Relaxed point defects in Ga3S3As (Cmc21)

Each is one defect in a periodic cell, named by the atoms that it adds and removes. Nearby atoms may have rearranged, and its site needn't be the most stable one. Unless it was free, the lattice is the bulk crystal's, which may come from another functional.

One S vacancy (As8Ga24S23, charge +2), relaxed in r2SCAN+rVV10:
55
Lattice="-7.5481 0 6.2273 -7.5481 0 -6.2273 0 -13.2075 0" pbc="T T T"
S -9.492 -8.731 -3.966
S -5.619 -8.74 -3.969
As -7.545 -5.442 -3.919
S -9.334 -2.211 -3.853
S -5.76 -2.216 -3.848
Ga -7.552 -7.732 -3.188
Ga -9.578 -4.403 -3.087
Ga -5.511 -4.407 -3.085
Ga -9.935 -10.62 -2.92
Ga -5.167 -10.626 -2.919
S -13.305 -11.036 -0.778
S -9.352 -11.004 -0.8
S -5.736 -11.005 -0.794
S -1.78 -11.036 -0.774
S -11.288 -7.756 -0.84
As -7.547 -7.736 -0.783
S -3.801 -7.749 -0.836
As -11.314 -1.181 -0.794
As -3.772 -1.179 -0.793
S -13.119 -4.412 -0.74
S -9.523 -4.407 -0.741
S -5.563 -4.411 -0.739
S -1.967 -4.408 -0.742
S -7.542 -1.089 -0.725
Ga -11.348 -12.066 -0.169
Ga -3.739 -12.064 -0.168
Ga -13.069 -8.827 -0.116
Ga -2.023 -8.826 -0.11
Ga -7.544 -5.382 -0.126
Ga -13.353 -2.232 0.027
Ga -9.277 -2.228 0.03
Ga -5.807 -2.231 0.031
Ga -1.73 -2.228 0.023
Ga -9.56 -8.791 0.054
Ga -5.53 -8.788 0.051
S -7.551 -12.18 2.277
As -11.266 -12.147 2.254
As -3.832 -12.145 2.254
As -7.547 -5.455 2.294
S -9.511 -8.851 2.372
S -5.59 -8.85 2.368
S -11.321 -5.529 2.375
S -3.771 -5.525 2.376
S -9.347 -2.214 2.38
S -5.747 -2.216 2.381
Ga -7.551 -7.769 2.971
Ga -11.335 -1.281 3.02
Ga -3.76 -1.281 3.02
Ga -9.242 -11.047 3.092
Ga -5.858 -11.047 3.089
Ga -9.575 -4.411 3.135
Ga -5.516 -4.413 3.138
As -7.547 -7.729 5.388
S -7.54 -1.052 5.569
Ga -7.544 -5.4 6.106

One S vacancy (As8Ga24S23, charge -2), relaxed in r2SCAN+rVV10:
55
Lattice="-7.5481 0 6.2273 -7.5481 0 -6.2273 0 -13.2075 0" pbc="T T T"
S -9.28 -9.127 -3.88
S -5.462 -8.656 -3.917
As -7.584 -5.471 -3.931
S -9.436 -2.2 -3.861
S -5.744 -2.195 -3.857
Ga -8.626 -11.658 -3.36
Ga -7.505 -7.852 -3.294
Ga -6.102 -10.963 -3.187
Ga -9.601 -4.383 -3.111
Ga -5.563 -4.383 -3.106
S -9.289 -11.055 -0.771
S -1.831 -11.008 -0.75
As -7.501 -7.76 -0.842
S -11.23 -7.698 -0.789
S -13.166 -4.362 -0.768
S -9.514 -4.369 -0.761
S -5.611 -4.38 -0.759
S -1.961 -4.344 -0.77
As -11.349 -1.095 -0.822
S -7.555 -1.068 -0.768
As -3.786 -1.084 -0.81
S -13.272 -10.953 -0.736
S -5.697 -10.962 -0.705
S -3.712 -7.672 -0.611
Ga -11.261 -11.941 -0.134
Ga -9.519 -8.914 -0.055
Ga -7.567 -5.445 -0.142
Ga -3.81 -11.972 0.011
Ga -13.008 -8.754 -0.003
Ga -13.339 -2.18 0.028
Ga -9.327 -2.167 -0.021
Ga -5.798 -2.184 -0.008
Ga -1.783 -2.165 0.027
Ga -5.485 -8.825 0.054
Ga -1.967 -8.845 0.095
As -11.448 -11.993 2.298
S -9.533 -8.811 2.332
As -7.58 -5.476 2.291
S -9.384 -2.175 2.337
S -5.792 -2.209 2.343
S -7.689 -12.163 2.431
As -3.728 -11.966 2.415
S -5.632 -8.845 2.394
S -11.338 -5.485 2.394
S -3.808 -5.51 2.385
Ga -7.58 -7.824 2.982
Ga -11.335 -1.093 2.976
Ga -3.854 -1.087 2.957
Ga -5.877 -11.105 3.092
Ga -9.414 -11.004 3.134
Ga -9.584 -4.352 3.105
Ga -5.562 -4.382 3.104
As -7.532 -7.736 5.404
S -7.556 -1.021 5.596
Ga -7.569 -5.415 6.094

One S vacancy (As8Ga24S23, charge +1, atomic moments summing to 0.6 μB), loosely relaxed in r2SCAN+rVV10:
55
Lattice="-7.5481 0 6.2273 -7.5481 0 -6.2273 0 -13.2075 0" pbc="T T T"
S -5.516 -8.834 -3.988
S -9.35 -8.733 -4.01
As -7.48 -5.422 -3.922
S -9.3 -2.173 -3.845
S -5.681 -2.198 -3.836
Ga -7.427 -7.752 -3.271
Ga -5.983 -11.028 -3.15
Ga -9.521 -4.374 -3.089
Ga -5.455 -4.38 -3.089
Ga -10.43 -10.117 -2.563
S -11.234 -8.265 -1.147
S -13.361 -11.182 -0.788
S -9.308 -11.105 -0.803
S -5.733 -11.015 -0.768
S -1.798 -10.984 -0.756
As -7.509 -7.742 -0.837
S -3.794 -7.675 -0.768
As -11.26 -1.184 -0.783
As -3.717 -1.119 -0.775
S -13.066 -4.409 -0.746
S -9.456 -4.405 -0.743
S -5.504 -4.398 -0.742
S -1.911 -4.395 -0.745
S -7.489 -1.098 -0.732
Ga -11.322 -12.088 -0.088
Ga -3.767 -11.983 -0.108
Ga -13.146 -9.002 -0.08
Ga -2.018 -8.782 -0.094
Ga -7.482 -5.396 -0.137
Ga -5.506 -8.843 -0.022
Ga -13.289 -2.231 0.046
Ga -9.227 -2.222 0.041
Ga -5.735 -2.209 0.027
Ga -1.698 -2.207 0.034
Ga -9.408 -8.945 0.083
S -7.796 -12.167 2.289
As -11.437 -12.071 2.313
As -3.851 -11.972 2.342
S -5.67 -8.933 2.322
As -7.484 -5.431 2.287
S -9.547 -8.752 2.355
S -11.266 -5.513 2.371
S -3.722 -5.504 2.403
S -9.301 -2.199 2.388
S -5.672 -2.159 2.379
Ga -6.013 -11.157 3.044
Ga -7.531 -7.753 2.96
Ga -11.267 -1.182 3.015
Ga -3.7 -1.145 3.032
Ga -9.44 -10.966 3.139
Ga -9.519 -4.39 3.13
Ga -5.459 -4.357 3.132
As -7.509 -7.728 5.374
S -7.485 -1.074 5.566
Ga -7.488 -5.395 6.107

One S vacancy (As8Ga24S23, charge -1, atomic moments summing to 0.6 μB), relaxed in r2SCAN+rVV10:
55
Lattice="-7.5481 0 6.2273 -7.5481 0 -6.2273 0 -13.2075 0" pbc="T T T"
S -9.425 -8.934 -3.866
S -5.59 -8.858 -3.875
As -7.57 -5.459 -3.939
S -9.396 -2.212 -3.871
S -5.748 -2.192 -3.869
Ga -7.53 -7.806 -3.277
Ga -8.823 -11.217 -3.18
Ga -6.169 -11.122 -3.157
Ga -9.596 -4.394 -3.109
Ga -5.556 -4.375 -3.103
S -13.259 -10.978 -0.759
S -1.795 -11 -0.757
As -7.52 -7.753 -0.834
S -13.159 -4.363 -0.77
S -9.523 -4.388 -0.761
S -5.61 -4.373 -0.756
S -1.973 -4.377 -0.771
As -11.345 -1.112 -0.828
S -7.57 -1.065 -0.766
As -3.782 -1.111 -0.824
S -9.318 -11.025 -0.732
S -5.712 -10.992 -0.72
S -11.276 -7.688 -0.714
S -3.734 -7.68 -0.689
Ga -11.288 -11.983 -0.106
Ga -3.77 -11.99 -0.077
Ga -7.563 -5.431 -0.139
Ga -9.536 -8.861 -0.003
Ga -13.037 -8.798 0.026
Ga -5.492 -8.827 0.012
Ga -1.989 -8.824 0.043
Ga -13.354 -2.182 0.013
Ga -9.326 -2.19 -0.02
Ga -5.808 -2.175 -0.01
Ga -1.778 -2.199 0.013
As -11.431 -12.018 2.322
As -3.641 -12.02 2.344
As -7.57 -5.474 2.289
S -9.375 -2.203 2.334
S -5.769 -2.192 2.341
S -7.541 -12.146 2.414
S -9.499 -8.827 2.358
S -5.572 -8.812 2.366
S -11.354 -5.502 2.385
S -3.805 -5.511 2.383
Ga -7.541 -7.819 2.983
Ga -11.328 -1.137 2.964
Ga -3.807 -1.137 2.96
Ga -9.322 -11.037 3.109
Ga -5.755 -11.032 3.097
Ga -9.591 -4.385 3.104
Ga -5.555 -4.375 3.105
As -7.524 -7.741 5.409
S -7.571 -1.026 5.58
Ga -7.562 -5.412 6.085

One As vacancy (As7Ga24S24, charge +3), relaxed in r2SCAN+rVV10:
55
Lattice="-7.5481 0 6.2273 -7.5481 0 -6.2273 0 -13.2075 0" pbc="T T T"
S -7.552 -12.046 -3.888
S -9.586 -8.785 -3.873
S -5.512 -8.788 -3.873
S -9.299 -2.185 -3.856
S -5.808 -2.19 -3.851
Ga -9.333 -11.036 -3.066
Ga -5.767 -11.04 -3.067
Ga -7.549 -8.345 -3.131
Ga -9.957 -4.104 -2.918
Ga -5.142 -4.109 -2.918
As -7.546 -7.783 -0.812
S -13.106 -4.42 -0.758
S -1.988 -4.419 -0.761
As -11.317 -1.138 -0.793
As -3.778 -1.135 -0.794
S -13.308 -11.004 -0.749
S -9.358 -11.012 -0.734
S -5.736 -11.012 -0.736
S -1.786 -11.006 -0.746
S -11.306 -7.648 -0.706
S -3.788 -7.646 -0.705
S -9.517 -4.358 -0.707
S -5.561 -4.359 -0.704
S -7.545 -1.051 -0.748
Ga -7.54 -5.435 -0.223
Ga -11.341 -12.005 -0.13
Ga -3.755 -12.004 -0.129
Ga -13.023 -8.832 -0.021
Ga -9.6 -8.835 0.029
Ga -5.494 -8.835 0.026
Ga -2.071 -8.833 -0.019
Ga -13.35 -2.201 -0.01
Ga -1.746 -2.2 -0.016
Ga -9.275 -2.13 0.063
Ga -5.815 -2.132 0.065
As -7.551 -5.527 2.245
As -11.308 -12.061 2.296
As -3.793 -12.056 2.297
S -7.552 -12.149 2.364
S -9.537 -8.828 2.374
S -5.565 -8.826 2.371
S -11.383 -5.532 2.36
S -3.722 -5.525 2.366
S -9.366 -2.203 2.397
S -5.739 -2.2 2.399
Ga -7.551 -7.879 2.97
Ga -11.333 -1.147 3.009
Ga -3.772 -1.144 3.008
Ga -9.275 -11.023 3.135
Ga -5.826 -11.021 3.132
Ga -9.569 -4.401 3.051
Ga -5.535 -4.396 3.058
As -7.547 -7.808 5.435
Ga -7.547 -5.438 5.482
S -7.547 -1.072 5.511

One As vacancy (As7Ga24S24, charge -3), loosely relaxed in r2SCAN+rVV10:
55
Lattice="-7.5481 0 6.2273 -7.5481 0 -6.2273 0 -13.2075 0" pbc="T T T"
Ga -7.555 -5.563 -4.287
S -9.429 -2.186 -3.962
S -5.68 -2.186 -3.962
S -9.539 -8.921 -3.863
S -5.564 -8.916 -3.864
S -7.549 -12.199 -3.815
Ga -9.563 -4.49 -3.47
Ga -5.55 -4.49 -3.464
Ga -7.553 -7.787 -3.383
Ga -9.304 -11.055 -3.114
Ga -5.791 -11.052 -3.116
S -9.472 -4.427 -0.966
S -5.623 -4.423 -0.962
As -7.544 -7.73 -0.887
As -11.322 -1.125 -0.883
As -3.773 -1.128 -0.882
S -13.273 -10.992 -0.782
S -9.35 -10.985 -0.759
S -5.735 -10.984 -0.761
S -1.813 -10.996 -0.783
S -11.331 -7.717 -0.711
S -3.753 -7.718 -0.706
S -1.926 -4.355 -0.732
S -13.137 -4.349 -0.735
S -7.55 -1.114 -0.748
Ga -11.308 -12.021 -0.164
Ga -3.779 -12.023 -0.162
Ga -7.547 -5.396 -0.176
Ga -9.318 -2.295 -0.111
Ga -5.78 -2.291 -0.104
Ga -13.362 -2.23 -0.092
Ga -1.734 -2.231 -0.092
Ga -13.149 -8.786 0.01
Ga -9.537 -8.77 0.016
Ga -5.549 -8.769 0.013
Ga -1.937 -8.792 0.014
As -11.297 -12.073 2.268
As -3.8 -12.074 2.27
S -11.182 -5.509 2.325
S -3.932 -5.505 2.315
As -7.553 -5.403 2.28
S -9.35 -2.221 2.264
S -5.767 -2.216 2.268
S -7.547 -12.095 2.363
S -9.456 -8.772 2.397
S -5.651 -8.767 2.395
Ga -11.286 -1.208 2.916
Ga -3.825 -1.21 2.916
Ga -9.294 -10.96 3.104
Ga -5.8 -10.956 3.104
Ga -7.553 -7.657 3.186
Ga -9.543 -4.36 3.242
Ga -5.564 -4.355 3.242
S -7.549 -1.005 5.481
As -7.545 -7.46 5.657

One As vacancy (As7Ga24S24, charge +1), relaxed in r2SCAN+rVV10:
55
Lattice="-7.5481 0 6.2273 -7.5481 0 -6.2273 0 -13.2075 0" pbc="T T T"
Ga -7.551 -5.747 -5.92
S -9.498 -8.744 -3.984
S -5.592 -8.741 -3.983
S -7.543 -12.082 -3.931
S -9.311 -2.208 -3.798
S -5.798 -2.218 -3.793
Ga -7.547 -7.45 -3.688
Ga -9.263 -10.924 -3.182
Ga -5.824 -10.921 -3.183
Ga -9.965 -4.137 -2.864
Ga -5.143 -4.149 -2.865
As -7.545 -7.66 -1.119
S -1.818 -11.053 -0.836
S -13.268 -11.047 -0.836
S -9.342 -11 -0.837
S -5.745 -10.991 -0.837
S -11.334 -7.691 -0.832
S -3.745 -7.691 -0.831
As -11.329 -1.182 -0.753
As -3.779 -1.175 -0.751
S -9.526 -4.384 -0.655
S -5.559 -4.38 -0.65
S -13.218 -4.521 -0.559
S -1.892 -4.525 -0.561
S -7.556 -1.101 -0.646
Ga -11.304 -12.019 -0.174
Ga -3.786 -12.014 -0.172
Ga -9.537 -8.782 -0.167
Ga -5.547 -8.772 -0.172
Ga -13.04 -8.874 -0.078
Ga -2.038 -8.878 -0.079
Ga -7.543 -5.471 -0.142
Ga -13.367 -2.295 0.044
Ga -1.744 -2.298 0.039
Ga -9.3 -2.189 0.142
Ga -5.806 -2.182 0.141
S -9.488 -8.803 2.214
S -5.608 -8.791 2.211
S -7.542 -12.13 2.334
As -11.338 -12.038 2.257
As -3.755 -12.034 2.259
As -7.553 -5.494 2.297
S -11.313 -5.533 2.465
S -3.798 -5.529 2.48
S -9.399 -2.253 2.484
S -5.717 -2.241 2.484
Ga -7.549 -7.834 2.918
Ga -9.289 -10.985 3.04
Ga -5.799 -10.974 3.04
Ga -11.34 -1.129 3.047
Ga -3.772 -1.129 3.043
Ga -9.503 -4.461 3.292
Ga -5.609 -4.451 3.295
As -7.54 -7.863 5.327
S -7.556 -1.13 5.574

One As vacancy (As7Ga24S24, charge -1), relaxed in r2SCAN+rVV10:
55
Lattice="-7.5481 0 6.2273 -7.5481 0 -6.2273 0 -13.2075 0" pbc="T T T"
Ga -7.142 -5.274 -5.875
S -5.712 -2.148 -4.001
S -9.29 -2.554 -3.86
S -7.54 -12.062 -3.805
S -9.723 -8.837 -3.843
S -5.897 -8.591 -3.807
Ga -5.675 -4.47 -3.702
Ga -8.042 -7.338 -3.189
Ga -9.318 -10.974 -3.085
Ga -5.855 -10.813 -3.086
Ga -9.469 -4.966 -3.133
S -5.736 -4.434 -1.143
As -11.254 -1.092 -0.873
As -7.584 -7.737 -0.79
S -3.805 -7.69 -0.75
S -9.514 -4.497 -0.781
S -12.942 -4.261 -0.837
As -3.734 -1.179 -0.845
S -13.274 -10.99 -0.722
S -5.719 -10.989 -0.735
S -1.802 -10.952 -0.721
S -9.349 -10.942 -0.726
S -7.567 -1.103 -0.712
S -11.362 -7.694 -0.631
S -1.703 -4.468 -0.62
Ga -5.791 -2.31 -0.182
Ga -11.288 -11.985 -0.117
Ga -3.754 -12.036 -0.119
Ga -7.529 -5.428 -0.116
Ga -13.315 -2.087 -0.112
Ga -5.544 -8.799 0.03
Ga -9.302 -2.297 -0.038
Ga -1.705 -2.28 0.049
Ga -13.131 -8.799 0.115
Ga -9.578 -8.763 0.104
Ga -2.044 -8.753 0.062
S -5.627 -2.286 2.213
As -3.756 -12.154 2.311
As -11.36 -11.983 2.319
S -3.871 -5.709 2.316
As -7.522 -5.417 2.309
S -9.356 -2.229 2.334
S -7.574 -12.132 2.411
S -5.643 -8.833 2.405
S -11.249 -5.532 2.401
S -9.498 -8.773 2.461
Ga -3.647 -1.334 2.928
Ga -11.304 -1.163 2.951
Ga -5.801 -11.039 3.15
Ga -7.54 -7.704 3.108
Ga -5.469 -4.41 3.089
Ga -9.301 -10.974 3.16
Ga -9.537 -4.392 3.23
S -7.598 -1.043 5.469
As -7.532 -7.601 5.579

One As vacancy (As7Ga24S24, charge +2, atomic moments summing to 0.5 μB), loosely relaxed in r2SCAN+rVV10:
55
Lattice="-7.5481 0 6.2273 -7.5481 0 -6.2273 0 -13.2075 0" pbc="T T T"
S -7.55 -12.127 -3.858
S -9.521 -8.789 -3.86
S -5.571 -8.793 -3.864
S -9.311 -2.225 -3.851
S -5.792 -2.238 -3.845
Ga -7.543 -7.692 -3.355
Ga -9.278 -10.988 -3.098
Ga -5.819 -10.989 -3.098
Ga -9.923 -4.187 -2.936
Ga -5.185 -4.209 -2.937
As -7.545 -7.773 -0.902
S -13.29 -11 -0.75
S -9.348 -11.013 -0.754
S -5.742 -11.008 -0.753
As -11.319 -1.135 -0.789
As -3.778 -1.133 -0.794
S -1.803 -11 -0.746
S -11.313 -7.678 -0.739
S -3.777 -7.671 -0.732
S -13.116 -4.431 -0.718
S -9.493 -4.382 -0.73
S -5.588 -4.384 -0.721
S -1.988 -4.433 -0.714
S -7.547 -1.06 -0.72
Ga -7.541 -5.503 -0.159
Ga -11.323 -11.995 -0.126
Ga -3.77 -11.996 -0.124
Ga -13.018 -8.831 0.034
Ga -9.568 -8.823 -0.021
Ga -5.522 -8.819 -0.019
Ga -2.074 -8.831 0.039
Ga -13.347 -2.208 -0.001
Ga -9.285 -2.159 0.048
Ga -5.807 -2.158 0.048
Ga -1.75 -2.207 -0.008
As -11.337 -12.057 2.298
As -3.764 -12.052 2.3
S -9.521 -8.829 2.341
S -5.582 -8.821 2.343
As -7.553 -5.524 2.29
S -7.55 -12.142 2.395
S -11.333 -5.575 2.373
S -3.769 -5.558 2.378
S -9.386 -2.228 2.39
S -5.72 -2.219 2.39
Ga -7.553 -7.876 2.984
Ga -11.334 -1.148 3.009
Ga -3.77 -1.144 3.012
Ga -9.297 -11.017 3.131
Ga -5.804 -11.012 3.128
Ga -9.559 -4.415 3.103
Ga -5.553 -4.406 3.103
As -7.548 -7.835 5.443
S -7.548 -1.092 5.503
Ga -7.551 -5.482 5.642

One As vacancy (As7Ga24S24, charge -2, atomic moments summing to 0.6 μB), relaxed in r2SCAN+rVV10:
55
Lattice="-7.5481 0 6.2273 -7.5481 0 -6.2273 0 -13.2075 0" pbc="T T T"
Ga -7.256 -5.253 -5.702
S -5.713 -2.194 -3.987
S -9.345 -2.373 -3.887
S -7.551 -12.131 -3.78
S -9.637 -8.844 -3.819
S -5.739 -8.744 -3.795
Ga -5.674 -4.541 -3.68
Ga -7.829 -7.313 -3.322
Ga -9.401 -4.842 -3.342
Ga -9.303 -10.978 -3.085
Ga -5.828 -10.916 -3.091
S -5.739 -4.445 -1.114
S -9.51 -4.482 -0.866
As -3.762 -1.166 -0.855
As -11.283 -1.106 -0.873
As -7.573 -7.74 -0.834
S -13.027 -4.301 -0.807
S -13.277 -10.989 -0.723
S -9.353 -10.957 -0.722
S -5.73 -10.986 -0.728
S -1.807 -10.967 -0.722
S -3.786 -7.705 -0.72
S -7.577 -1.108 -0.698
S -11.351 -7.703 -0.647
S -1.752 -4.427 -0.617
Ga -5.804 -2.324 -0.167
Ga -11.295 -11.999 -0.121
Ga -3.774 -12.027 -0.122
Ga -7.567 -5.437 -0.127
Ga -9.317 -2.331 -0.07
Ga -13.332 -2.13 -0.098
Ga -5.56 -8.778 0.041
Ga -1.727 -2.229 0.036
Ga -13.107 -8.809 0.133
Ga -9.555 -8.76 0.084
Ga -2.03 -8.774 0.101
S -5.678 -2.265 2.225
As -3.773 -12.101 2.308
As -11.335 -12.039 2.313
S -3.884 -5.642 2.307
As -7.539 -5.416 2.316
S -9.367 -2.252 2.315
S -7.558 -12.108 2.416
S -5.645 -8.793 2.428
S -11.227 -5.563 2.413
S -9.486 -8.775 2.461
Ga -3.715 -1.267 2.916
Ga -11.305 -1.202 2.939
Ga -5.487 -4.394 3.114
Ga -9.303 -10.971 3.16
Ga -5.795 -10.991 3.152
Ga -7.548 -7.687 3.155
Ga -9.543 -4.395 3.247
S -7.583 -1.044 5.447
As -7.532 -7.583 5.641

One As vacancy (As7Ga24S24, charge -4, atomic moments summing to 0.5 μB), relaxed in r2SCAN+rVV10:
55
Lattice="-7.5481 0 6.2273 -7.5481 0 -6.2273 0 -13.2075 0" pbc="T T T"
Ga -7.555 -5.552 -4.424
S -9.428 -2.222 -3.97
S -5.682 -2.218 -3.968
S -9.523 -8.903 -3.86
S -5.582 -8.896 -3.864
S -7.546 -12.185 -3.818
Ga -9.493 -4.566 -3.397
Ga -5.617 -4.563 -3.395
Ga -7.555 -7.672 -3.326
Ga -9.306 -11.033 -3.132
Ga -5.787 -11.026 -3.134
S -9.485 -4.416 -0.885
S -5.611 -4.414 -0.881
As -11.325 -1.112 -0.875
As -3.771 -1.114 -0.876
S -13.263 -10.971 -0.787
S -9.348 -10.981 -0.775
S -5.737 -10.982 -0.777
S -1.821 -10.975 -0.787
As -7.541 -7.743 -0.844
S -13.074 -4.341 -0.783
S -1.999 -4.348 -0.784
S -11.343 -7.732 -0.729
S -3.742 -7.732 -0.729
S -7.55 -1.101 -0.748
Ga -11.306 -12.01 -0.166
Ga -3.779 -12.011 -0.166
Ga -7.548 -5.395 -0.143
Ga -13.359 -2.254 -0.094
Ga -9.318 -2.277 -0.091
Ga -5.781 -2.276 -0.089
Ga -1.74 -2.258 -0.096
Ga -9.552 -8.777 0.02
Ga -5.53 -8.778 0.018
Ga -1.902 -8.751 0.022
Ga -13.187 -8.746 0.016
As -11.303 -12.093 2.268
As -3.793 -12.093 2.269
S -11.213 -5.508 2.313
S -3.9 -5.507 2.315
As -7.556 -5.437 2.3
S -9.349 -2.203 2.267
S -5.76 -2.203 2.269
S -7.548 -12.091 2.373
S -9.501 -8.796 2.363
S -5.603 -8.794 2.362
Ga -11.308 -1.231 2.916
Ga -3.799 -1.232 2.919
Ga -9.306 -10.958 3.098
Ga -5.788 -10.956 3.098
Ga -7.553 -7.731 3.183
Ga -9.562 -4.368 3.21
Ga -5.549 -4.367 3.213
S -7.55 -1.018 5.495
As -7.547 -7.384 5.634

One Ga vacancy (As8Ga23S24, charge -3), relaxed in r2SCAN+rVV10:
55
Lattice="-7.5481 0 6.2273 -7.5481 0 -6.2273 0 -13.2075 0" pbc="T T T"
S -9.503 -8.818 -3.857
S -5.599 -8.819 -3.856
As -7.545 -5.44 -3.872
S -9.376 -2.218 -3.875
S -5.717 -2.221 -3.876
S -7.549 -12.117 -3.835
Ga -9.306 -10.992 -3.097
Ga -5.789 -10.993 -3.097
Ga -7.551 -7.769 -3.101
Ga -9.599 -4.405 -2.97
Ga -5.49 -4.407 -2.968
S -13.283 -10.985 -0.756
S -9.365 -10.998 -0.758
S -5.725 -10.999 -0.758
S -1.806 -10.983 -0.754
S -13.131 -4.423 -0.751
S -1.954 -4.421 -0.751
As -11.301 -1.135 -0.817
As -3.779 -1.132 -0.816
S -11.31 -7.72 -0.723
S -3.782 -7.718 -0.726
As -7.546 -7.468 -0.713
S -9.562 -4.407 -0.737
S -5.508 -4.406 -0.735
S -7.539 -1.083 -0.669
Ga -11.325 -12.022 -0.135
Ga -3.764 -12.02 -0.135
Ga -13.072 -8.794 0.029
Ga -9.454 -8.758 -0.027
Ga -5.636 -8.758 -0.03
Ga -2.02 -8.791 0.029
Ga -9.273 -2.324 -0.045
Ga -5.804 -2.324 -0.042
Ga -13.307 -2.248 0.01
Ga -1.773 -2.245 0.01
As -7.548 -5.466 2.027
As -11.316 -12.078 2.301
As -3.78 -12.077 2.301
S -9.369 -2.247 2.338
S -5.726 -2.247 2.339
S -7.549 -12.13 2.427
S -9.489 -8.811 2.354
S -5.61 -8.811 2.352
S -11.328 -5.507 2.369
S -3.766 -5.503 2.368
Ga -7.549 -7.663 2.991
Ga -11.299 -1.227 2.983
Ga -3.796 -1.226 2.981
Ga -9.299 -10.966 3.115
Ga -5.797 -10.966 3.114
Ga -9.481 -4.495 3.097
Ga -5.613 -4.495 3.097
As -7.545 -7.723 5.433
S -7.54 -1.135 5.519
Ga -7.543 -5.397 6.172

One Ga vacancy (As8Ga23S24, charge -2, atomic moments summing to 0.6 μB), loosely relaxed in r2SCAN+rVV10:
55
Lattice="-7.5481 0 6.2273 -7.5481 0 -6.2273 0 -13.2075 0" pbc="T T T"
As -7.546 -5.389 -3.91
S -9.385 -2.216 -3.925
S -5.713 -2.217 -3.923
S -7.548 -12.107 -3.815
S -9.478 -8.788 -3.777
S -5.623 -8.786 -3.78
Ga -9.298 -10.985 -3.063
Ga -5.797 -10.983 -3.064
Ga -7.549 -7.665 -3.066
Ga -9.596 -4.373 -3.002
Ga -5.496 -4.373 -3
S -13.149 -4.435 -0.872
S -1.931 -4.438 -0.869
S -9.559 -4.393 -0.769
S -5.508 -4.391 -0.767
As -11.307 -1.126 -0.838
As -3.78 -1.122 -0.838
S -13.279 -10.984 -0.705
S -9.347 -10.975 -0.72
S -5.74 -10.977 -0.721
S -1.805 -10.981 -0.702
S -11.317 -7.706 -0.666
S -3.771 -7.701 -0.669
S -7.543 -1.06 -0.715
As -7.542 -7.511 -0.586
Ga -11.312 -12.018 -0.114
Ga -3.773 -12.014 -0.117
Ga -9.275 -2.299 -0.093
Ga -5.81 -2.298 -0.093
Ga -13.312 -2.263 -0.047
Ga -1.776 -2.264 -0.049
Ga -13.075 -8.794 0.083
Ga -9.507 -8.77 0.067
Ga -5.577 -8.771 0.063
Ga -2.015 -8.789 0.086
As -7.548 -5.6 1.998
As -11.319 -12.073 2.32
As -3.776 -12.073 2.318
S -11.378 -5.533 2.315
S -3.718 -5.531 2.315
S -5.738 -2.25 2.294
S -9.36 -2.249 2.293
S -9.521 -8.833 2.428
S -5.578 -8.831 2.425
S -7.549 -12.135 2.452
Ga -7.55 -7.773 3.035
Ga -9.543 -4.485 2.96
Ga -5.552 -4.484 2.958
Ga -11.302 -1.225 2.961
Ga -3.796 -1.224 2.961
Ga -9.302 -10.997 3.172
Ga -5.792 -10.997 3.169
As -7.544 -7.736 5.465
S -7.544 -1.135 5.493
Ga -7.539 -5.397 6.117

One interstitial S atom (As8Ga24S25, charge -2), loosely relaxed in r2SCAN+rVV10:
57
Lattice="-7.5481 0 6.2273 -7.5481 0 -6.2273 0 -13.2075 0" pbc="T T T"
S -6.019 -1.526 -4.067
S -9.351 -2.164 -3.972
S -7.647 -12.069 -3.868
S -5.718 -8.879 -3.867
As -7.506 -5.425 -3.89
S -9.562 -8.752 -3.815
Ga -7.602 -7.75 -3.213
Ga -5.828 -11.059 -3.129
Ga -9.335 -10.927 -3.08
Ga -9.531 -4.299 -3.056
Ga -5.287 -4.946 -3.01
S -7.443 -1.109 -0.999
As -3.762 -1.145 -0.961
As -11.306 -1.102 -0.914
S -5.757 -11.028 -0.762
S -1.794 -11.014 -0.761
As -7.554 -7.719 -0.78
S -13.287 -10.989 -0.743
S -9.361 -10.978 -0.744
S -11.332 -7.692 -0.677
S -5.557 -4.472 -0.691
S -1.976 -4.455 -0.7
S -13.173 -4.257 -0.725
S -9.46 -4.263 -0.732
S -3.791 -7.743 -0.489
Ga -3.774 -12.058 -0.177
Ga -11.32 -12.022 -0.105
Ga -7.566 -5.372 -0.09
Ga -5.758 -2.217 -0.119
Ga -1.759 -2.206 -0.118
Ga -13.096 -8.817 0.035
Ga -9.563 -8.81 0.035
Ga -13.409 -1.963 0.014
Ga -9.21 -1.977 0.026
Ga -5.572 -8.878 0.073
Ga -1.997 -8.863 0.067
S -9.054 -1.613 2.188
As -11.311 -12.035 2.312
As -3.771 -12.017 2.255
As -7.587 -5.418 2.338
S -11.347 -3.557 2.298
S -5.713 -2.155 2.257
S -7.466 -12.084 2.359
S -9.386 -8.87 2.36
S -5.553 -8.773 2.415
S -3.775 -5.43 2.497
Ga -11.315 -1.294 2.793
S -11.308 -6.556 2.916
Ga -3.754 -1.143 2.905
Ga -7.503 -7.746 3.016
Ga -9.264 -11.043 3.1
Ga -5.769 -10.953 3.146
Ga -9.807 -4.905 3.197
Ga -5.56 -4.29 3.176
S -7.634 -1.094 5.214
As -7.554 -7.717 5.449
Ga -7.522 -5.366 6.133
